Relaxed surfaces of K2Zn2HgGeTe6 (C2/c)

Miller indices refer to the conventional cell with roughly a = 12.1 Å, b = 12.2 Å, c = 22.2 Å, beta = 98.5°. A slab's termination, or an adsorbate's site, needn't be the most stable one. Unless it was free, the lattice is the bulk crystal's, which may come from another functional.

A (001) slab (4 Ge, 4 Hg, 8 K, 24 Te and 8 Zn atoms), relaxed in r2SCAN+rVV10:
48
Lattice="8.5659 0 0 0.0191 8.5659 0 0 0 35.6351" pbc="T T F"
Te 0.198 7.255 7.714
Te 4.618 7.706 7.719
K 0.262 3.556 8.738
K 4.54 2.892 8.757
Ge 6.693 7.487 9.242
Zn 2.405 7.49 9.262
Te 2.226 1.172 10.581
Te 2.566 5.256 10.603
Te 6.798 1.13 10.685
Te 6.577 5.292 10.706
Hg 4.374 0.918 12.289
Zn 0.34 0.989 12.329
Zn 4.461 5.449 12.341
Hg 0.426 5.527 12.317
Te 4.622 3.312 13.941
Te 0.177 3.113 13.953
Te 4.702 7.371 14.034
Te 0.16 7.647 14.057
Ge 2.405 3.203 15.337
Zn 2.438 7.505 15.281
K 6.449 1.08 16.028
K 6.95 5.385 16.06
Te 2.215 5.294 16.848
Te 2.729 1.129 16.871
Te 6.37 3.272 18.787
Te 5.856 7.437 18.764
K 1.635 3.181 19.575
K 2.136 7.486 19.607
Ge 6.18 5.363 20.298
Zn 6.147 1.061 20.354
Te 8.425 0.919 21.578
Te 3.883 1.195 21.601
Te 3.963 5.254 21.694
Te 8.408 5.453 21.682
Hg 8.159 3.039 23.318
Zn 4.124 3.117 23.294
Hg 4.211 7.648 23.346
Zn 8.245 7.577 23.306
Te 2.008 3.274 24.929
Te 6.019 3.31 25.032
Te 1.787 7.435 24.95
Te 6.359 7.394 25.054
Ge 1.892 1.079 26.393
Zn 6.18 1.076 26.373
K 8.323 5.01 26.897
K 4.045 5.674 26.878
Te 3.967 0.86 27.916
Te 8.387 1.311 27.921

A (112) slab (8 Ge, 8 Hg, 16 K, 48 Te and 16 Zn atoms), relaxed in r2SCAN+rVV10 with the first 38 atoms held:
96
Lattice="8.5659 0 0 -2.6879 29.5608 0 0 0 29.6917" pbc="T T F"
Zn 3.087 12.782 12.038
Hg -0.949 12.743 12.103
K 0.773 22.563 12.058
Ge 1.04 16.521 12.385
Te 0.622 29.322 12.501
Te 5.285 3.535 12.649
Te 4.663 29.347 12.61
Te 1.119 3.203 13.053
K 3.165 5.95 14.036
Te 0.888 8.612 14.079
Te 5.44 8.705 14.121
Zn 4.791 21.695 14.147
K 7.473 5.631 14.449
K 5.597 15.606 14.494
Te 3.334 12.774 14.601
Zn -1.699 25.255 14.603
Te 5.008 19.047 14.741
Hg 2.837 25.22 14.663
Te 7.352 12.594 14.841
Te -1.493 22.697 14.851
Hg 3.022 10.072 15.029
Te 0.851 16.244 14.951
Zn 7.558 10.037 15.089
Te 2.525 22.517 15.091
K 1.074 0.1 15.242
K 0.262 19.685 15.197
Zn 1.068 13.596 15.545
Te 0.419 26.586 15.57
Te 4.971 26.68 15.613
K 2.694 29.341 15.656
Te 7.428 2.528 16.638
Te 3.262 2.195 17.043
Te 1.196 5.944 17.082
Te 5.237 5.969 17.191
Ge 4.819 18.77 17.307
K 5.086 12.728 17.633
Hg -1.758 22.548 17.588
Zn 2.771 22.509 17.654
Te 5.057 24.634 8.387
Te -1.484 28.433 8.37
K 7.442 10.855 8.458
Zn 4.852 27.192 8.496
Te 2.513 28.192 8.615
Zn 0.984 1.32 8.827
Hg 5.541 1.286 8.839
K 0.204 25.448 8.866
Te 3.113 2.754 9.179
Te 7.654 2.947 9.176
K 5.314 5.455 9.674
Te 7.395 8.011 10.463
Te 3.198 7.833 10.72
Te 1.181 11.656 10.687
Te 5.214 11.648 10.859
Ge 4.783 24.377 10.961
Te -1.132 15.545 11.316
K 4.973 18.298 11.332
Hg -1.75 28.203 11.256
Zn 2.738 28.183 11.285
Te 3.189 15.358 11.427
Ge 5.29 9.139 11.535
Te 4.398 21.902 11.463
Zn 1.032 9.244 11.558
Te 2.57 25.593 11.739
Ge 3.191 2.291 11.802
Zn 7.5 2.269 11.791
Te 1.322 19 11.805
Te -1.546 25.442 11.917
Te 7.405 9.85 17.775
Ge 5.356 3.44 17.89
Zn 1.046 3.462 17.901
Te 4.537 16.291 17.887
Te 3.289 9.698 17.953
Zn 4.827 26.047 18.134
Te 1.461 13.389 18.229
Ge 0.569 26.152 18.157
Te 2.67 19.933 18.265
Zn 3.121 7.108 18.407
Hg 7.609 7.088 18.435
K 0.886 16.994 18.36
Te -1.575 19.746 18.376
Ge 1.076 10.914 18.731
Te 0.645 23.643 18.833
Te 4.678 23.635 19.005
Te 2.661 27.458 18.972
Te -1.536 27.28 19.229
K 3.233 0.275 20.017
Te 0.893 2.783 20.516
Te 5.434 2.977 20.512
K 5.655 9.843 20.826
Hg 3.005 4.444 20.852
Zn 7.562 4.41 20.865
Te 3.346 7.099 21.076
Zn 1.007 8.099 21.195
K -1.583 24.436 21.233
Te 7.343 6.859 21.321
Te 0.802 10.657 21.304

A (110) slab (8 Ge, 8 Hg, 16 K, 48 Te and 16 Zn atoms), relaxed in r2SCAN+rVV10 with the first 52 atoms held:
96
Lattice="8.5659 0 0 -2.6497 22.1304 0 0 0 33.2189" pbc="T T F"
Te 0.66 18.754 12.225
Te 4.702 18.837 12.3
Te 1.196 4.317 12.414
Te 5.237 4.399 12.489
Zn 3.107 5.984 12.859
Hg 7.636 5.989 12.935
K 5.617 9.707 13.243
Te 0.87 10.491 13.25
Ge 4.838 13.912 13.723
Te 2.617 15.31 13.778
Te 7.428 1.267 14.017
Te -1.494 15.265 13.986
K -1.576 20.608 14.273
Te 3.262 1.228 14.539
Zn 1.049 2.812 14.516
Ge 5.354 2.75 14.527
K 2.733 20.585 14.794
Te 3.353 7.452 14.96
Te 7.371 7.443 15.259
Zn 1.087 8.667 15.259
Te 4.514 12.142 15.599
K 0.811 12.972 15.753
Zn -1.661 16.637 16.285
Te 0.457 18.282 16.31
Te 5.009 18.384 16.291
Hg 2.875 16.643 16.354
Te 0.907 3.747 16.928
Te 5.459 3.848 16.909
Hg 3.041 5.487 16.865
Zn 7.577 5.494 16.934
K 5.105 9.159 17.466
Te 1.403 9.988 17.62
Zn 4.829 13.463 17.96
Te -1.454 14.688 17.96
Te 2.563 14.679 18.259
K 3.184 1.545 18.424
Zn 4.867 19.318 18.703
Ge 0.562 19.38 18.692
Te 2.654 20.903 18.68
K 7.492 1.522 18.946
Te 7.411 6.865 19.233
Te -1.512 20.863 19.202
Te 3.299 6.821 19.441
Ge 1.078 8.218 19.496
Te 5.046 11.64 19.969
K 0.3 12.424 19.976
Hg -1.72 16.141 20.284
Zn 2.81 16.147 20.36
Te 0.679 17.731 20.73
Te 4.721 17.814 20.804
Te 1.215 3.293 20.919
Te 5.256 3.376 20.994
Te 4.938 19.754 7.743
Te 0.505 19.648 7.921
Hg 2.897 18.103 8.412
Zn -1.674 18.253 8.389
K 4.746 10.056 9.083
Te 1.185 10.805 9.082
Te -1.392 15.888 9.268
Te 2.541 15.718 9.615
Zn 4.931 14.972 10.034
Zn 4.835 20.488 10.28
K 3.207 2.511 10.448
Ge 0.579 20.577 10.352
K 7.496 2.594 10.635
Te 7.363 7.776 10.694
Te 3.177 7.678 10.859
Te -1.551 21.962 10.931
Te 2.674 22.007 10.851
Ge 1.002 9.13 10.982
K 0.337 13.304 11.302
Te 5.13 12.777 11.423
Hg -1.704 17.146 11.831
Zn 2.78 17.136 11.853
Zn 3.136 4.994 21.366
Hg 7.62 4.985 21.387
Te 0.786 9.353 21.796
K 5.579 8.826 21.917
Ge 4.914 13 22.237
Te 7.468 0.169 22.287
Te 3.242 0.123 22.367
Te 2.739 14.452 22.36
Te -1.447 14.355 22.525
K -1.58 19.536 22.584
K 2.709 19.62 22.771
Zn 1.082 1.643 22.939
Ge 5.338 1.553 22.867
Zn 0.985 7.158 23.185
Te 3.375 6.412 23.604
Te 7.308 6.243 23.951
Te 4.731 11.326 24.136
K 1.17 12.075 24.136
Zn 7.59 3.877 24.829
Hg 3.019 4.027 24.806
Te 5.411 2.482 25.297
Te 0.978 2.377 25.476

A (11-2) slab (8 Ge, 8 Hg, 16 K, 48 Te and 16 Zn atoms), relaxed in r2SCAN+rVV10 with the first 36 atoms held:
96
Lattice="8.5659 0 0 -2.6115 26.3186 0 0 0 29.0894" pbc="T T F"
Te -1.117 16.366 12.11
Te 3.3 9.03 12.172
Te 5.497 12.561 12.286
Te 3.337 16.466 12.297
Te 0.946 12.496 12.366
Te 0.927 19.98 12.352
K 0.868 23.491 12.659
K 5.674 19.378 12.854
Te 4.571 22.759 13.078
Te -1.397 26.227 13.234
Te 3.348 4.021 13.381
Te 7.39 4.132 13.384
Te 5.232 0.095 13.468
K 1.112 6.759 13.745
Zn 4.887 25.293 14.025
Hg 0.949 2.52 14.068
Zn 5.478 2.573 14.123
K 5.42 7.079 14.158
K 3.222 11.783 14.931
Hg -0.872 16.342 15.021
Zn 3.164 16.289 14.967
Zn 1.144 19.887 15.064
K -1.036 12.102 15.344
Te 3.41 18.767 15.621
Te 1.253 14.729 15.705
Te 5.294 14.841 15.709
Te -1.138 18.953 15.856
Te 1.46 22.421 16.011
K 0.357 25.802 16.236
K 5.163 21.689 16.431
Te 7.697 6.366 16.723
Te 5.104 25.2 16.737
Te 5.305 2.396 16.792
Te 3.145 6.301 16.803
Te 5.342 9.832 16.918
Te 1.194 2.496 16.979
Te 1.2 10.013 8.427
Zn 3.211 11.57 8.417
Hg -0.887 11.738 8.388
Te 3.411 14.065 8.376
Te 5.353 10.104 8.509
K 7.532 7.208 8.63
Te -1.233 14.356 8.641
Zn 1.154 15.218 8.622
Te 1.373 17.759 8.909
K 3.271 7.378 9.062
K 0.255 21.181 9.053
K 5.023 17.22 9.252
Te 7.629 1.469 9.483
Te 2.79 23.851 9.484
Te 3.139 1.465 9.629
Te 5.31 20.504 9.562
Te -1.43 24.084 9.721
Te 5.354 4.986 9.863
Te 1.117 5.212 10.286
Ge 4.976 22.854 10.499
Hg 5.526 0.086 10.671
Zn 1.001 0.2 10.658
Zn 7.505 3.624 10.831
Ge 3.245 3.772 10.76
Ge 5.485 10.14 11.244
Zn 1.121 10.207 11.155
Zn -0.975 13.89 11.278
Hg 3.112 13.857 11.258
Ge 1.109 17.609 11.489
Te 7.61 8.717 11.841
Te 1.032 10.145 17.248
Ge 7.533 1.253 17.601
Zn 1.051 4.972 17.811
Hg 5.53 5.004 17.831
Ge 3.157 8.722 17.845
Zn 7.522 8.655 17.934
Ge 5.397 15.09 18.33
Zn 1.137 15.238 18.258
Zn -0.925 18.661 18.431
Hg 3.116 18.776 18.418
Ge 1.055 22.326 18.591
Te -1.04 13.649 18.803
Te 3.288 13.875 19.227
Te -1.105 21.096 19.369
Te 5.503 17.397 19.461
Te 0.721 24.676 19.527
Te 1.013 17.393 19.607
Te 3.24 21.33 19.605
K 3.619 1.642 19.837
K 5.371 11.484 20.027
K 5.775 24 20.036
Te 7.269 1.102 20.18
Te 1.31 4.506 20.449
Zn 7.488 3.644 20.468
K 1.111 11.654 20.459
Te 3.289 8.757 20.58
Te 5.232 4.797 20.713
Hg 0.964 7.124 20.701
Zn 5.432 7.292 20.673
Te 7.442 8.849 20.662

A (11-2) slab (8 Ge, 8 Hg, 16 K, 48 Te and 16 Zn atoms), relaxed in r2SCAN+rVV10 with the first 36 atoms held:
96
Lattice="8.5659 0 0 -2.6115 26.3186 0 0 0 29.0894" pbc="T T F"
Te -1.117 16.366 12.11
Te 3.3 9.03 12.172
Te 5.497 12.561 12.286
Te 3.337 16.466 12.297
Te 0.946 12.496 12.366
Te 0.927 19.98 12.352
K 0.868 23.491 12.659
K 5.674 19.378 12.854
Te 4.571 22.759 13.078
Te -1.397 26.227 13.234
Te 3.348 4.021 13.381
Te 7.39 4.132 13.384
Te 5.232 0.095 13.468
K 1.112 6.759 13.745
Zn 4.887 25.293 14.025
Hg 0.949 2.52 14.068
Zn 5.478 2.573 14.123
K 5.42 7.079 14.158
K 3.222 11.783 14.931
Hg -0.872 16.342 15.021
Zn 3.164 16.289 14.967
Zn 1.144 19.887 15.064
K -1.036 12.102 15.344
Te 3.41 18.767 15.621
Te 1.253 14.729 15.705
Te 5.294 14.841 15.709
Te -1.138 18.953 15.856
Te 1.46 22.421 16.011
K 0.357 25.802 16.236
K 5.163 21.689 16.431
Te 7.697 6.366 16.723
Te 5.104 25.2 16.737
Te 5.305 2.396 16.792
Te 3.145 6.301 16.803
Te 5.342 9.832 16.918
Te 1.194 2.496 16.979
Te 1.186 10.016 8.422
Zn 3.197 11.574 8.405
Hg -0.899 11.744 8.381
Te 3.404 14.068 8.376
Te 5.341 10.107 8.509
K 7.529 7.177 8.553
Te -1.241 14.36 8.641
Zn 1.147 15.226 8.618
Te 1.37 17.766 8.908
K 3.257 7.386 9.044
K 0.262 21.201 9.055
K 5.018 17.236 9.249
Te 7.618 1.491 9.471
Te 2.777 23.852 9.508
Te 3.139 1.487 9.632
Te 5.317 20.521 9.564
Te -1.422 24.101 9.748
Te 5.352 5.051 9.926
Te 1.107 5.243 10.302
Ge 4.977 22.876 10.495
Hg 5.525 0.111 10.666
Zn 0.988 0.237 10.655
Zn 7.498 3.636 10.829
Ge 3.241 3.79 10.759
Ge 5.477 10.145 11.235
Zn 1.1 10.201 11.158
Zn -0.973 13.894 11.278
Hg 3.112 13.862 11.257
Ge 1.108 17.61 11.488
Te 7.581 8.678 11.79
Te 1.061 10.184 17.299
Ge 7.534 1.251 17.602
Zn 1.049 4.968 17.811
Hg 5.53 5 17.833
Ge 3.165 8.717 17.854
Zn 7.542 8.661 17.931
Ge 5.402 15.071 18.331
Zn 1.144 15.226 18.261
Zn -0.911 18.625 18.434
Hg 3.117 18.751 18.423
Ge 1.054 22.305 18.594
Te -1.031 13.619 18.787
Te 3.291 13.811 19.163
Te -1.113 21.079 19.341
Te 5.504 17.374 19.458
Te 0.714 24.659 19.525
Te 1.024 17.371 19.618
Te 3.254 21.328 19.582
K 3.625 1.625 19.84
K 5.385 11.476 20.045
K 5.769 23.98 20.034
Te 7.272 1.096 20.181
Te 1.317 4.501 20.449
Zn 7.495 3.636 20.472
K 1.114 11.684 20.536
Te 3.301 8.754 20.581
Te 5.239 4.794 20.714
Hg 0.975 7.118 20.709
Zn 5.446 7.288 20.685
Te 7.456 8.846 20.667

A (10-1) slab (8 Ge, 8 Hg, 16 K, 48 Te and 16 Zn atoms), relaxed in r2SCAN+rVV10 with the first 36 atoms held:
96
Lattice="12.1005 0 0 0 23.5174 0 0 0 28.8192" pbc="T T F"
Te 10.021 11.143 12.281
Te 8.13 22.901 12.281
Te 4.158 11.262 12.392
Te 1.892 23.02 12.392
Zn 2.45 6.356 12.604
Zn 3.6 18.115 12.604
Ge 6.623 1.257 13.334
Ge 11.528 13.016 13.334
Te 6.967 8.104 13.445
Te 11.184 19.863 13.445
Te 0.734 8.031 13.583
Te 5.316 19.789 13.583
Te 8.238 3.147 14.052
Te 9.913 14.906 14.052
Hg 2.432 10.109 14.202
Hg 3.618 21.867 14.202
K 2.272 2.384 14.347
K 3.778 14.142 14.347
K 9.829 6.264 14.472
K 8.322 18.023 14.472
Hg 8.483 10.298 14.617
Hg 9.668 22.056 14.617
Te 3.863 5.5 14.768
Te 2.187 17.259 14.768
Te 11.366 0.617 15.236
Te 6.784 12.376 15.236
Te 5.134 0.543 15.374
Te 0.917 12.302 15.374
Ge 5.478 7.391 15.485
Ge 0.572 19.149 15.485
Zn 9.651 2.292 16.215
Zn 8.5 14.05 16.215
Te 10.208 9.145 16.428
Te 7.943 20.903 16.428
Te 3.971 9.263 16.538
Te 2.08 21.022 16.538
Te 0.46 5.852 7.851
Te 5.591 17.61 7.851
K 2.914 3.874 9.168
Hg 1.839 7.792 9.2
K 3.136 15.633 9.168
Hg 4.211 19.551 9.2
Te 9.652 3.375 9.307
Te 8.499 15.133 9.307
Te 0.643 10.231 9.442
Te 5.408 21.99 9.442
Ge 11.21 5.22 9.987
Ge 6.94 16.978 9.987
Te 4.123 6.952 10.603
Te 1.927 18.71 10.603
Te 9.815 7.237 10.859
Te 8.336 18.996 10.859
Zn 2.008 11.605 11.035
Zn 4.042 23.363 11.035
K 7.183 4.982 11.185
K 10.968 16.741 11.185
Zn 11.545 9.071 11.534
Zn 6.606 20.83 11.534
Te 4.872 2.249 11.708
Te 1.179 14.008 11.708
K 10.795 1.597 11.925
Te 0.827 4.352 11.859
K 7.355 13.356 11.925
Te 5.223 16.11 11.859
Zn 4.952 8.889 11.995
Zn 1.099 20.648 11.995
Zn 11.002 11.517 16.825
Zn 7.149 23.276 16.825
K 1.305 7.051 16.894
K 4.745 18.809 16.894
Te 11.274 4.296 16.96
Te 6.877 16.054 16.96
Te 7.229 6.398 17.112
Te 10.922 18.157 17.112
Zn 5.495 11.335 17.285
Zn 0.555 23.094 17.285
K 4.918 3.665 17.634
K 1.132 15.424 17.634
Zn 8.059 8.802 17.784
Zn 10.092 20.56 17.784
Te 2.286 1.41 17.96
Te 3.764 13.169 17.96
Te 7.978 1.696 18.216
Te 10.173 13.455 18.216
Ge 0.89 3.428 18.832
Ge 5.16 15.186 18.832
Te 6.693 10.175 19.377
Te 11.458 21.934 19.377
Te 2.448 5.273 19.512
Te 3.602 17.031 19.512
Hg 10.261 0.855 19.619
Hg 7.89 12.614 19.619
K 9.186 4.774 19.651
K 8.964 16.532 19.651
Te 11.641 2.796 20.968
Te 6.51 14.555 20.968
